Relaxed point defects in TaCsW6S14 (P-6)

Each is one defect in a periodic cell, named by the atoms that it adds and removes. Nearby atoms may have rearranged, and its site needn't be the most stable one. Unless it was free, the lattice is the bulk crystal's, which may come from another functional.

One Ta vacancy (Cs3S42Ta2W18, charge +1), relaxed in r2SCAN+rVV10:
65
Lattice="8.4508 0 -8.9904 -4.2254 7.3186 -8.9904 4.2254 7.3186 8.9904" pbc="T T T"
Cs 4.211 7.31 -13.534
S 5.468 5.887 -10.556
S 2.365 6.96 -10.551
S 4.844 9.109 -10.553
S 6.076 2.742 -10.53
S -0.668 8.009 -10.517
S 7.27 11.211 -10.535
W 7.896 3.175 -8.986
W 4.855 4.145 -8.994
W 1.83 5.195 -8.993
W -1.191 6.208 -8.985
W 7.26 6.31 -8.993
Ta 4.227 7.316 -8.995
W 1.16 8.361 -8.99
W 6.661 9.454 -8.998
W 3.59 10.459 -8.995
W 5.976 12.575 -9.008
S 6.071 2.738 -7.457
S 7.268 11.217 -7.468
S 6.567 14.273 -7.471
S 9.087 1.85 -7.421
S 3.053 3.829 -7.431
S 0.04 4.853 -7.429
S 8.45 4.925 -7.433
S -2.947 5.856 -7.446
S 5.468 5.887 -7.433
S 2.368 6.958 -7.435
S -0.66 8.008 -7.45
S 7.835 8.052 -7.433
S 4.847 9.112 -7.44
S 1.792 10.084 -7.434
S 4.194 12.188 -7.442
Cs 4.224 7.324 -4.505
S 6.012 2.763 -1.56
S 0.001 4.919 -1.555
S 8.409 4.863 -1.566
S 5.454 5.892 -1.567
S 10.76 6.945 -1.569
S 2.369 6.97 -1.568
S -0.614 8.048 -1.565
S 7.811 8.019 -1.566
S 4.848 9.101 -1.565
S 1.834 10.078 -1.563
S 7.277 11.149 -1.566
S 4.26 12.176 -1.561
S 0.621 1.817 -1.527
S 3.027 3.862 -1.55
S 1.276 13.175 -1.543
W 2.384 2.157 0.013
W 4.837 4.167 -0.001
W 1.806 5.235 0.002
W 7.245 6.272 -0.007
Ta 4.222 7.319 -0.002
W 9.613 8.312 -0.01
W 1.188 8.373 -0.003
W 6.656 9.431 -0.004
W 3.626 10.462 -0.001
W 0.679 11.491 -0.007
S 3.036 3.873 1.557
S 5.459 5.895 1.561
S 2.372 6.974 1.567
S 7.816 8.017 1.551
S 4.85 9.098 1.562
S 1.831 10.081 1.557
Cs 4.226 7.314 4.546

One Ta vacancy (Cs3S42Ta2W18, charge -5), relaxed in r2SCAN+rVV10:
65
Lattice="8.4508 0 -8.9904 -4.2254 7.3186 -8.9904 4.2254 7.3186 8.9904" pbc="T T T"
Cs 4.212 7.327 -13.634
S 5.471 5.899 -10.557
S 2.373 6.958 -10.556
S 4.837 9.11 -10.556
S 6.065 2.747 -10.526
S -0.654 8.014 -10.528
S 7.272 11.203 -10.524
W 7.872 3.196 -8.994
W 4.85 4.152 -8.995
W 1.812 5.19 -8.993
W -1.178 6.232 -8.991
W 7.286 6.297 -8.995
Ta 4.229 7.322 -8.994
W 1.167 8.364 -8.994
W 6.662 9.45 -8.994
W 3.581 10.482 -8.994
W 5.967 12.538 -8.994
S 9.064 1.792 -7.46
S 6.064 2.746 -7.463
S -2.985 5.899 -7.461
S -0.652 8.015 -7.456
S 7.272 11.203 -7.463
S 6.597 14.273 -7.467
S 3.046 3.822 -7.438
S 0.021 4.859 -7.426
S 8.462 4.909 -7.425
S 5.475 5.894 -7.434
S 2.369 6.958 -7.434
S 7.848 8.048 -7.439
S 4.84 9.115 -7.433
S 1.784 10.093 -7.437
S 4.191 12.194 -7.42
Cs 4.219 7.317 -4.509
S 6.009 2.775 -1.559
S 3.022 3.858 -1.578
S 0.012 4.909 -1.573
S 8.415 4.875 -1.576
S 5.448 5.891 -1.575
S 2.379 6.972 -1.569
S -0.602 8.049 -1.557
S 7.825 8.002 -1.57
S 4.852 9.092 -1.57
S 1.839 10.093 -1.573
S 7.269 11.14 -1.557
S 4.244 12.179 -1.567
S 0.612 1.786 -1.529
S 10.817 6.953 -1.536
S 1.238 13.221 -1.526
W 2.417 2.151 -0.002
W 4.808 4.181 -0.001
W 1.81 5.226 -0.002
W 7.237 6.266 -0.001
Ta 4.228 7.319 -0.002
W 9.611 8.336 -0.005
W 1.216 8.388 -0.001
W 6.655 9.395 0
W 3.629 10.456 0
W 0.663 11.477 -0.002
S 3.022 3.859 1.573
S 5.445 5.895 1.573
S 2.383 6.972 1.567
S 7.829 8.002 1.565
S 4.851 9.086 1.57
S 1.838 10.093 1.569
Cs 4.218 7.315 4.645

One Ta vacancy (Cs3S42Ta2W18, charge +2, atomic moments summing to 0.6 μB), relaxed in r2SCAN+rVV10:
65
Lattice="8.4508 0 -8.9904 -4.2254 7.3186 -8.9904 4.2254 7.3186 8.9904" pbc="T T T"
Cs 4.222 7.281 -13.517
S 5.465 5.894 -10.552
S 2.365 6.963 -10.552
S 4.847 9.116 -10.554
S 6.058 2.759 -10.534
S -0.665 8.006 -10.52
S 7.273 11.212 -10.543
W 7.865 3.2 -8.982
W 4.845 4.154 -8.992
W 1.825 5.197 -8.995
W -1.182 6.201 -8.983
W 7.258 6.304 -8.989
Ta 4.225 7.326 -8.995
W 1.162 8.364 -8.992
W 6.665 9.458 -8.999
W 3.601 10.474 -8.998
W 5.98 12.569 -9.013
S 9.056 1.827 -7.451
S -0.654 8.006 -7.45
S 7.275 11.224 -7.473
S 6.611 14.304 -7.522
S 6.053 2.757 -7.447
S 3.044 3.838 -7.427
S 0.043 4.849 -7.427
S 8.45 4.921 -7.42
S -2.929 5.856 -7.449
S 5.461 5.896 -7.433
S 2.366 6.961 -7.438
S 7.832 8.05 -7.432
S 4.849 9.121 -7.444
S 1.803 10.085 -7.435
S 4.209 12.201 -7.436
Cs 4.218 7.331 -4.504
S 6.019 2.766 -1.561
S 3.019 3.856 -1.555
S -0.001 4.913 -1.561
S 8.417 4.878 -1.577
S 5.455 5.883 -1.561
S 2.367 6.963 -1.561
S -0.615 8.044 -1.564
S 7.806 8.016 -1.574
S 4.851 9.095 -1.56
S 1.837 10.065 -1.567
S 7.273 11.155 -1.568
S 4.26 12.172 -1.567
S 1.285 13.156 -1.555
S 0.59 1.759 -1.46
S 10.777 6.979 -1.542
W 2.401 2.155 0.01
W 4.831 4.154 0.001
W 1.799 5.223 0.004
W 7.254 6.273 -0.005
Ta 4.221 7.314 0.001
W 9.584 8.341 -0.007
W 1.184 8.37 0
W 6.663 9.437 -0.002
W 3.626 10.461 -0.003
W 0.688 11.483 -0.019
S 3.025 3.864 1.567
S 5.459 5.887 1.557
S 2.368 6.966 1.566
S 7.811 8.018 1.562
S 4.851 9.098 1.56
S 1.833 10.082 1.558
Cs 4.244 7.298 4.531

One W vacancy (Cs3S42Ta3W17, charge -6), relaxed in r2SCAN+rVV10:
65
Lattice="8.4508 0 -8.9904 -4.2254 7.3186 -8.9904 4.2254 7.3186 8.9904" pbc="T T T"
Cs 4.29 7.463 -13.565
S 6.012 2.763 -10.573
S 5.481 5.886 -10.559
S 2.408 6.926 -10.578
S -0.595 7.98 -10.531
S 4.836 9.106 -10.542
S 7.252 11.163 -10.535
Ta 8.423 0.042 -8.989
W 7.766 3.145 -8.993
W 4.833 4.135 -8.999
W 1.808 5.183 -9.003
W -1.117 6.214 -8.994
W 7.282 6.273 -8.989
Ta 4.233 7.3 -8.993
W 1.193 8.299 -8.998
W 6.653 9.427 -8.978
W 3.577 10.457 -8.984
W 5.992 12.529 -8.983
S 8.488 4.865 -7.458
S -2.97 5.931 -7.451
S -0.591 7.979 -7.458
S 1.745 10.072 -7.464
S 9.018 1.801 -7.43
S 6.009 2.766 -7.417
S 3.034 3.82 -7.44
S 0.039 4.85 -7.4
S 5.478 5.878 -7.431
S 2.398 6.921 -7.427
S 7.849 8.025 -7.43
S 4.828 9.097 -7.419
S 7.253 11.166 -7.426
S 4.196 12.185 -7.42
S 6.573 14.271 -7.421
Cs 4.119 7.175 -4.484
S 0.565 1.796 -1.564
S 8.426 4.863 -1.56
S 5.484 5.924 -1.596
S 10.799 6.945 -1.563
S 2.377 7.004 -1.566
S 7.836 8.013 -1.571
S 4.843 9.1 -1.573
S 1.811 10.122 -1.557
S 7.261 11.136 -1.571
S 4.258 12.168 -1.605
S 5.977 2.759 -1.527
S 3.036 3.884 -1.548
S 0.039 4.869 -1.529
S -0.603 8.032 -1.544
S 1.25 13.244 -1.533
W 4.829 4.253 0
W 1.851 5.264 0.004
W 7.248 6.29 0.002
Ta 4.238 7.315 0
W 1.211 8.399 0.009
W 9.619 8.367 -0.002
W 6.657 9.412 -0.009
W 3.637 10.492 -0.005
W 0.617 11.508 0.007
S 3.034 3.871 1.535
S 5.48 5.927 1.6
S 2.389 7.002 1.583
S 7.833 8.02 1.564
S 4.848 9.105 1.557
S 1.822 10.125 1.565
Cs 4.3 7.392 4.579

One W vacancy (Cs3S42Ta3W17, charge +1, atomic moments summing to 0.7 μB), loosely relaxed in r2SCAN+rVV10:
65
Lattice="8.4508 0 -8.9904 -4.2254 7.3186 -8.9904 4.2254 7.3186 8.9904" pbc="T T T"
Cs 4.301 7.486 -13.532
S 6.009 2.779 -10.579
S 5.48 5.897 -10.566
S 2.392 6.94 -10.554
S -0.586 7.911 -10.57
S 7.247 11.159 -10.553
S 4.824 9.12 -10.535
W 7.791 3.135 -9.008
W 4.834 4.171 -9.007
W 1.825 5.18 -9.002
W -1.116 6.228 -9.036
W 7.276 6.272 -8.992
Ta 4.243 7.309 -8.996
W 1.169 8.297 -8.967
W 6.648 9.433 -8.985
W 3.575 10.468 -8.968
W 6.02 12.521 -8.996
S -2.956 5.946 -7.499
S -0.585 7.973 -7.468
S 6.616 14.295 -7.457
S 6.014 2.78 -7.444
S 3.044 3.822 -7.439
S 0.031 4.848 -7.435
S 8.453 4.862 -7.435
S 5.477 5.886 -7.435
S 2.408 6.916 -7.434
S 7.827 8.027 -7.429
S 4.833 9.102 -7.425
S 1.768 10.07 -7.411
S 7.261 11.172 -7.439
S 4.226 12.197 -7.422
Cs 4.221 7.261 -4.484
S 0.534 1.793 -1.634
S 10.786 6.945 -1.58
S -0.619 8.031 -1.554
S 7.833 8.01 -1.566
S 4.844 9.089 -1.559
S 1.809 10.103 -1.562
S 7.261 11.134 -1.57
S 4.271 12.132 -1.583
S 1.268 13.22 -1.577
S 5.959 2.766 -1.492
S 0.028 4.867 -1.541
S 8.426 4.861 -1.547
S 5.45 5.884 -1.519
S 2.363 6.987 -1.536
S 2.985 3.794 -1.396
Ta -0.017 0.057 -0.063
W 1.831 5.247 0.038
W 7.276 6.281 0.011
Ta 4.228 7.336 0.022
W 1.17 8.402 0.01
W 9.633 8.376 -0.017
W 6.661 9.409 -0.001
W 3.617 10.459 -0.002
W 0.613 11.501 -0.013
W 4.788 4.194 0.076
S 0.676 1.842 1.435
S 5.489 5.932 1.583
S 2.358 7.018 1.582
S 7.855 8.026 1.559
S 4.852 9.111 1.574
S 1.805 10.127 1.557
S 3.053 4.005 1.681
Cs 4.204 7.283 4.489

One S vacancy (Cs3S41Ta3W18, charge -4), loosely relaxed in r2SCAN+rVV10:
65
Lattice="8.4508 0 -8.9904 -4.2254 7.3186 -8.9904 4.2254 7.3186 8.9904" pbc="T T T"
Cs 4.315 7.435 -13.496
S 5.996 2.735 -10.611
S 5.488 5.876 -10.573
S -0.596 8.021 -10.552
S 2.406 6.952 -10.548
S 4.849 9.112 -10.516
S 7.25 11.157 -10.512
W 7.698 3.26 -9.071
W 7.38 6.284 -9.056
Ta 8.449 0.051 -8.979
W 4.829 4.102 -9.022
W 1.794 5.205 -8.993
W -1.19 6.281 -8.988
Ta 4.266 7.295 -8.983
W 1.2 8.345 -8.981
W 6.677 9.402 -8.965
W 3.616 10.477 -8.948
W 6.031 12.524 -8.943
S 9.034 1.932 -7.484
S 5.572 5.842 -7.469
S 6.054 2.839 -7.395
S 3.025 3.837 -7.437
S -0.006 4.873 -7.42
S -2.984 5.934 -7.41
S 2.4 6.935 -7.425
S 7.869 7.936 -7.403
S -0.624 8.04 -7.442
S 4.855 9.082 -7.404
S 1.796 10.075 -7.404
S 7.28 11.142 -7.393
S 4.23 12.196 -7.38
S 6.606 14.302 -7.4
Cs 4.257 7.2 -4.509
S 0.016 4.874 -1.651
S 0.605 1.833 -1.574
S 3.097 3.833 -1.629
S 2.361 6.939 -1.594
S -0.638 8.038 -1.599
S 4.823 9.085 -1.558
S 7.228 11.14 -1.576
S 4.217 12.197 -1.566
S 1.221 13.247 -1.556
S 6.057 2.772 -1.531
S 8.462 4.877 -1.519
S 5.47 5.894 -1.535
S 10.811 6.957 -1.522
S 7.842 8.002 -1.532
S 1.787 10.111 -1.55
W 1.81 5.094 -0.097
W 2.475 2.163 -0.032
W 4.828 4.157 0.014
W 7.267 6.267 0.04
Ta 4.19 7.298 0.003
W 1.138 8.355 -0.024
W 9.635 8.399 0.022
W 6.641 9.419 0.009
W 3.599 10.478 0.001
W 0.617 11.518 0.018
S 2.295 6.862 1.523
S 1.799 10.075 1.548
S 2.982 3.855 1.581
S 5.439 5.895 1.584
S 7.833 8.032 1.588
S 4.817 9.091 1.564
Cs 4.1 7.384 4.492

One interstitial Ta atom (Cs3S42Ta4W18, charge +1, atomic moments summing to 2.5 μB), loosely relaxed in r2SCAN+rVV10:
67
Lattice="8.4508 0 -8.9904 -4.2254 7.3186 -8.9904 4.2254 7.3186 8.9904" pbc="T T T"
Cs 4.287 7.365 -13.505
S 6.064 2.802 -10.564
S 5.49 5.922 -10.573
S 2.402 6.995 -10.581
S -0.587 8.056 -10.578
S 4.86 9.142 -10.56
S 7.251 11.192 -10.556
W 7.86 3.187 -9.01
W 4.865 4.194 -9.015
W 1.835 5.231 -9.034
W -1.175 6.304 -9.034
W 7.293 6.305 -9.019
Ta 4.251 7.352 -9.01
W 1.209 8.397 -9.016
W 6.671 9.451 -9
W 3.632 10.498 -8.99
W 6.046 12.555 -8.987
S 9.093 1.819 -7.45
S 3.048 3.868 -7.467
S 0.019 4.892 -7.497
S 8.481 4.915 -7.457
S -2.952 5.925 -7.453
S 5.5 5.93 -7.459
S 2.389 6.985 -7.465
S -0.592 8.037 -7.464
S 7.873 8.049 -7.461
S 6.064 2.818 -7.446
S 4.861 9.12 -7.426
S 1.825 10.119 -7.446
S 7.276 11.181 -7.438
S 4.244 12.222 -7.425
S 6.628 14.309 -7.433
Cs 3.724 5.772 -4.526
Ta 3.589 10.326 -3.129
S 4.255 12.227 -1.651
S 0.635 1.816 -1.581
S 6.066 2.808 -1.569
S 3.055 3.855 -1.573
S 0.022 4.905 -1.589
S 8.475 4.905 -1.556
S 5.513 5.911 -1.575
S 2.391 6.988 -1.6
S 10.838 6.983 -1.562
S 7.887 8.037 -1.567
S -0.616 8.05 -1.589
S 4.924 9.085 -1.627
S 1.75 10.14 -1.641
S 7.297 11.179 -1.592
S 1.244 13.249 -1.597
W 1.197 8.399 -0.056
W 3.634 10.479 -0.051
Ta 0.022 0.032 -0.017
W 2.451 2.126 -0.022
W 4.86 4.191 -0.016
W 1.825 5.239 -0.032
W 7.294 6.305 -0.003
Ta 4.247 7.33 -0.041
W 9.672 8.402 -0.005
W 6.702 9.453 -0.023
W 0.613 11.532 -0.018
S 3.047 3.866 1.532
S 5.48 5.924 1.546
S 2.387 6.996 1.516
S 7.871 8.053 1.549
S 4.866 9.127 1.511
S 1.835 10.124 1.499
Cs 4.145 7.37 4.472

One interstitial Ta atom (Cs3S42Ta4W18, charge +3, atomic moments summing to 1.4 μB), loosely relaxed in r2SCAN+rVV10:
67
Lattice="8.4508 0 -8.9904 -4.2254 7.3186 -8.9904 4.2254 7.3186 8.9904" pbc="T T T"
Cs 4.086 7.164 -13.518
S 7.127 11.337 -10.683
S 5.432 5.842 -10.57
S 4.784 9.102 -10.616
S 6.03 2.772 -10.545
S 2.366 6.963 -10.548
S -0.597 8.033 -10.549
W 6.648 9.425 -9.122
W 7.834 3.133 -8.988
W 4.826 4.149 -8.986
W 1.82 5.213 -8.983
W 7.255 6.186 -9.031
W -1.177 6.278 -9.014
Ta 4.226 7.32 -9.018
W 1.195 8.373 -8.985
W 3.597 10.478 -9.017
W 5.969 12.567 -9.034
S 7.271 11.139 -7.556
S -2.997 5.852 -7.499
S 5.476 5.889 -7.454
S 7.835 8.031 -7.548
S 4.878 9.117 -7.502
S 6.595 14.262 -7.457
S 9.065 1.758 -7.431
S 6.036 2.774 -7.421
S 3.03 3.832 -7.418
S 0.004 4.886 -7.439
S 8.461 4.864 -7.437
S 2.396 6.969 -7.426
S -0.609 8.012 -7.434
S 1.815 10.103 -7.435
S 4.217 12.192 -7.44
Cs 4.449 7.262 -4.529
Ta -0.023 9.77 -2.639
S 0.624 1.784 -1.562
S 6.012 2.779 -1.561
S 3.034 3.815 -1.562
S 0.013 4.804 -1.588
S 8.384 4.9 -1.587
S 5.462 5.883 -1.56
S 2.393 6.916 -1.627
S 10.8 7.007 -1.583
S -0.699 7.838 -1.649
S 7.842 8.023 -1.554
S 4.9 9.094 -1.583
S 2 10.113 -1.646
S 7.257 11.148 -1.551
S 4.282 12.238 -1.579
S 1.269 13.255 -1.629
W 1.183 8.359 -0.116
W 0.628 11.481 -0.13
W 2.43 2.095 0.003
W 4.825 4.165 0.004
W 1.8 5.194 -0.028
W 7.252 6.283 0.003
Ta 4.223 7.317 -0.03
W 9.637 8.379 0.003
W 6.669 9.416 0.005
W 3.687 10.496 -0.041
S 1.799 10.089 1.444
S 2.343 6.98 1.491
S 4.837 9.108 1.538
S 3.019 3.838 1.555
S 5.445 5.905 1.56
S 7.844 8.017 1.57
Cs 4.155 7.504 4.461
Ta 4.228 7.314 8.959

One interstitial Ta atom (Cs3S42Ta4W18, charge +5), relaxed in r2SCAN+rVV10:
67
Lattice="8.4508 0 -8.9904 -4.2254 7.3186 -8.9904 4.2254 7.3186 8.9904" pbc="T T T"
Cs 4.037 7.042 -13.516
S 7.114 11.362 -10.686
S 5.434 5.822 -10.555
S 4.779 9.11 -10.646
S 6.033 2.767 -10.532
S 2.367 6.963 -10.542
S -0.599 8.035 -10.546
W 6.634 9.443 -9.15
W 7.833 3.127 -8.973
W 4.83 4.141 -8.972
W 1.823 5.213 -8.975
W 7.259 6.179 -9.019
W -1.184 6.27 -9.024
Ta 4.234 7.332 -9.03
W 1.196 8.374 -8.987
W 3.611 10.484 -9.027
W 5.957 12.576 -9.018
S 7.844 8.047 -7.572
S 7.277 11.139 -7.564
S -2.992 5.842 -7.504
S 5.485 5.888 -7.456
S 4.889 9.111 -7.512
S 9.068 1.743 -7.426
S 6.04 2.772 -7.4
S 3.032 3.837 -7.403
S 0.004 4.887 -7.432
S 8.462 4.87 -7.429
S 2.407 6.977 -7.43
S -0.61 8.005 -7.442
S 1.822 10.103 -7.44
S 4.217 12.19 -7.428
S 6.588 14.257 -7.448
Cs 4.536 7.27 -4.528
Ta 0 9.746 -2.512
S 2.401 6.896 -1.662
S -0.724 7.781 -1.699
S 2.06 10.132 -1.696
S 1.27 13.265 -1.66
S 6.017 2.785 -1.562
S 3.032 3.814 -1.562
S 0.004 4.788 -1.583
S 8.379 4.917 -1.584
S 5.462 5.884 -1.552
S 10.785 7.012 -1.569
S 4.912 9.105 -1.57
S 4.296 12.24 -1.574
S 0.62 1.779 -1.548
S 7.841 8.024 -1.539
S 7.263 11.148 -1.538
W 1.182 8.336 -0.167
W 0.631 11.5 -0.157
W 2.43 2.098 0.007
W 4.828 4.163 0.005
W 1.796 5.202 -0.039
W 7.246 6.286 0.015
Ta 4.209 7.318 -0.04
W 9.633 8.382 0.02
W 6.673 9.42 0.02
W 3.695 10.503 -0.03
Ta 0.002 14.616 -0.034
S 1.781 10.075 1.416
S 2.336 6.992 1.476
S 4.834 9.114 1.536
S 3.016 3.844 1.552
S 5.429 5.91 1.562
S 7.84 8.017 1.587
Cs 4.065 7.632 4.464

One interstitial Ta atom (Cs3S42Ta4W18, charge -1, atomic moments summing to 2.4 μB), loosely relaxed in r2SCAN+rVV10:
67
Lattice="8.4508 0 -8.9904 -4.2254 7.3186 -8.9904 4.2254 7.3186 8.9904" pbc="T T T"
Cs 4.299 7.313 -13.496
S 6.025 2.755 -10.566
S 5.471 5.869 -10.567
S 2.373 6.95 -10.561
S -0.61 8.004 -10.553
S 4.829 9.102 -10.563
S 7.24 11.15 -10.581
W 7.826 3.137 -9.011
W 4.819 4.139 -9.012
W 1.799 5.195 -9.005
W 7.29 6.238 -9.006
W -1.186 6.256 -9.002
Ta 4.233 7.305 -9.007
W 1.189 8.355 -8.992
W 6.65 9.438 -9.009
W 3.595 10.462 -8.998
W 6.02 12.51 -9.001
Ta 8.442 14.624 -8.997
S 6.027 2.763 -7.452
S 3.018 3.816 -7.451
S 5.473 5.864 -7.464
S 7.847 8.011 -7.488
S 9.057 1.775 -7.441
S -0.004 4.856 -7.447
S 8.441 4.851 -7.44
S -2.991 5.876 -7.439
S 2.384 6.943 -7.434
S -0.612 7.999 -7.438
S 4.836 9.095 -7.446
S 1.801 10.083 -7.435
S 7.239 11.143 -7.432
S 4.218 12.184 -7.439
S 6.586 14.263 -7.437
Cs 4.596 7.272 -4.551
Ta 1.142 8.4 -3.12
S 2.394 6.912 -1.679
S -0.675 8.026 -1.721
S 1.785 10.148 -1.681
S 0.613 1.764 -1.573
S 6.024 2.759 -1.566
S 3.018 3.812 -1.566
S -0.007 4.849 -1.603
S 8.443 4.864 -1.569
S 5.468 5.862 -1.571
S 10.815 6.944 -1.571
S 7.832 8.003 -1.574
S 4.832 9.098 -1.596
S 7.241 11.143 -1.582
S 4.229 12.197 -1.587
S 1.228 13.205 -1.569
W 1.182 8.348 -0.059
W 2.426 2.081 -0.007
W 4.823 4.144 -0.011
W 1.766 5.182 -0.018
W 7.26 6.262 -0.011
Ta 4.213 7.308 -0.041
W 9.63 8.355 -0.014
W 6.644 9.408 -0.024
W 3.602 10.469 -0.033
W 0.568 11.474 -0.011
S 3.014 3.824 1.544
S 5.448 5.886 1.537
S 2.353 6.947 1.51
S 7.827 8.011 1.541
S 4.822 9.086 1.527
S 1.793 10.065 1.501
Cs 4.196 7.27 4.472

One interstitial Ta atom (Cs3S42Ta4W18, charge -3, atomic moments summing to 2.4 μB), relaxed in r2SCAN+rVV10:
67
Lattice="8.4508 0 -8.9904 -4.2254 7.3186 -8.9904 4.2254 7.3186 8.9904" pbc="T T T"
Cs 4.209 7.221 -13.5
S 6.032 2.783 -10.557
S 5.464 5.899 -10.558
S -0.611 8.033 -10.555
S 4.829 9.107 -10.559
S 7.22 11.16 -10.581
S 2.379 6.955 -10.532
W 7.834 3.16 -9
W 4.832 4.17 -8.999
W 1.842 5.153 -8.977
W -1.179 6.262 -9.012
W 7.269 6.283 -9.002
Ta 4.231 7.325 -8.985
W 1.185 8.397 -8.999
W 6.652 9.428 -9.01
W 3.603 10.482 -8.988
W 6.019 12.527 -9
S 0.007 4.867 -7.459
S -2.985 5.874 -7.463
S -0.618 8.017 -7.453
S 9.066 1.783 -7.437
S 6.035 2.784 -7.44
S 3.056 3.845 -7.399
S 8.461 4.886 -7.444
S 5.48 5.892 -7.439
S 2.357 6.965 -7.441
S 7.844 8.033 -7.441
S 4.845 9.112 -7.427
S 1.805 10.114 -7.427
S 7.264 11.155 -7.449
S 4.22 12.208 -7.431
S 6.606 14.278 -7.443
Cs 4.201 7.076 -4.551
Ta 3.517 10.552 -3.028
S 1.594 10.042 -1.862
S 4.842 9.092 -1.75
S 4.287 12.302 -1.746
S 0.615 1.794 -1.578
S 6.042 2.789 -1.573
S 3.03 3.843 -1.577
S -0.002 4.877 -1.577
S 8.442 4.884 -1.569
S 5.464 5.905 -1.572
S 2.36 6.952 -1.608
S 10.821 6.964 -1.573
S -0.643 8.011 -1.598
S 7.83 8.049 -1.554
S 7.265 11.159 -1.608
S 1.239 13.214 -1.6
W 3.617 10.528 -0.073
W 0.589 11.469 -0.052
W 2.426 2.121 -0.009
W 4.836 4.171 -0.014
W 1.803 5.215 -0.023
W 7.263 6.291 -0.012
Ta 4.197 7.362 -0.044
W 1.166 8.351 -0.046
W 9.642 8.379 -0.006
W 6.665 9.485 0.008
S 3.027 3.853 1.547
S 5.447 5.928 1.526
S 2.376 6.968 1.529
S 7.833 8.036 1.55
S 4.813 9.153 1.508
S 1.845 10.097 1.465
Cs 4.307 7.294 4.458
Ta 4.233 7.321 8.972

One interstitial Ta atom (Cs3S42Ta4W18, charge +2, atomic moments summing to 1.9 μB), loosely relaxed in r2SCAN+rVV10:
67
Lattice="8.4508 0 -8.9904 -4.2254 7.3186 -8.9904 4.2254 7.3186 8.9904" pbc="T T T"
Cs 4.3 7.394 -13.506
S 6.064 2.8 -10.574
S 5.488 5.926 -10.581
S 2.402 7.012 -10.582
S -0.587 8.069 -10.567
S 4.86 9.149 -10.561
S 7.25 11.197 -10.563
W 7.854 3.187 -9.012
W 4.86 4.194 -9.031
W 1.829 5.244 -9.049
W -1.18 6.319 -9.024
W 7.291 6.302 -9.026
Ta 4.252 7.356 -9.014
W 1.211 8.398 -9.003
W 6.677 9.453 -9.008
W 3.634 10.499 -8.984
W 6.045 12.557 -8.99
S 6.053 2.82 -7.455
S 3.041 3.859 -7.494
S 0.023 4.9 -7.492
S 8.471 4.912 -7.456
S -2.961 5.919 -7.452
S 5.496 5.926 -7.47
S 2.397 6.978 -7.46
S 7.874 8.047 -7.471
S 7.287 11.183 -7.453
S 9.082 1.82 -7.447
S -0.592 8.042 -7.448
S 4.87 9.121 -7.427
S 1.831 10.117 -7.432
S 4.247 12.224 -7.423
S 6.621 14.312 -7.436
Cs 3.757 5.609 -4.53
Ta 3.668 10.375 -3.115
S 0.638 1.819 -1.574
S 6.063 2.809 -1.556
S 3.055 3.848 -1.557
S 0.022 4.899 -1.59
S 8.471 4.903 -1.555
S 5.508 5.901 -1.564
S 2.393 6.969 -1.599
S 10.835 6.982 -1.564
S -0.613 8.047 -1.594
S 7.889 8.024 -1.578
S 4.892 9.049 -1.614
S 1.801 10.134 -1.613
S 7.29 11.186 -1.611
S 4.239 12.263 -1.628
S 1.248 13.266 -1.605
W 1.205 8.382 -0.059
W 6.69 9.45 -0.056
W 3.645 10.492 -0.051
Ta 0.019 0.034 -0.017
W 2.448 2.127 -0.008
W 4.858 4.188 0.001
W 1.819 5.233 -0.026
W 7.291 6.303 -0.001
Ta 4.237 7.31 -0.025
W 9.668 8.403 -0.014
W 0.626 11.543 -0.039
S 3.041 3.866 1.547
S 2.374 6.991 1.524
S 7.862 8.063 1.535
S 4.868 9.127 1.503
S 1.835 10.122 1.489
S 5.483 5.921 1.562
Cs 4.089 7.448 4.475

One interstitial Ta atom (Cs3S42Ta4W18, charge +4, atomic moments summing to 0.6 μB), loosely relaxed in r2SCAN+rVV10:
67
Lattice="8.4508 0 -8.9904 -4.2254 7.3186 -8.9904 4.2254 7.3186 8.9904" pbc="T T T"
Cs 4.075 7.119 -13.519
S 7.137 11.341 -10.716
S 5.435 5.831 -10.559
S 4.773 9.107 -10.633
S 6.032 2.768 -10.539
S 2.364 6.963 -10.548
S -0.598 8.036 -10.547
W 6.634 9.451 -9.146
W 7.834 3.13 -8.981
W 4.827 4.143 -8.98
W 1.824 5.214 -8.981
W 7.262 6.181 -9.019
W -1.18 6.274 -9.02
Ta 4.226 7.326 -9.027
W 1.195 8.374 -8.986
W 3.606 10.479 -9.02
W 5.972 12.566 -9.031
S 7.834 8.051 -7.561
S 7.271 11.14 -7.557
S -2.992 5.852 -7.499
S 5.479 5.887 -7.458
S 4.887 9.108 -7.508
S 6.589 14.254 -7.453
S 9.066 1.751 -7.429
S 6.037 2.77 -7.412
S 3.03 3.833 -7.412
S 0.008 4.891 -7.433
S 8.466 4.863 -7.429
S 2.401 6.973 -7.429
S -0.61 8.008 -7.438
S 1.82 10.103 -7.437
S 4.225 12.193 -7.438
Cs 4.499 7.251 -4.528
Ta -0.02 9.701 -2.59
S -0.735 7.795 -1.669
S 0.622 1.78 -1.555
S 6.016 2.784 -1.56
S 3.035 3.815 -1.564
S 0.009 4.794 -1.587
S 8.386 4.906 -1.584
S 5.461 5.885 -1.554
S 2.388 6.916 -1.64
S 10.795 7.008 -1.58
S 4.905 9.101 -1.579
S 2.007 10.134 -1.63
S 4.291 12.24 -1.578
S 1.265 13.259 -1.642
S 7.842 8.023 -1.549
S 7.26 11.146 -1.547
W 1.185 8.371 -0.133
W 0.629 11.494 -0.13
W 2.431 2.098 0.004
W 4.827 4.165 0.005
W 1.795 5.193 -0.035
W 7.25 6.283 0.007
Ta 4.216 7.323 -0.034
W 9.636 8.378 0.009
W 6.671 9.416 0.011
W 3.701 10.503 -0.034
S 1.801 10.093 1.442
S 2.334 6.985 1.479
S 4.838 9.11 1.54
S 3.018 3.841 1.554
S 5.437 5.909 1.561
S 7.843 8.016 1.576
Cs 4.103 7.583 4.46
Ta 4.224 7.307 8.959
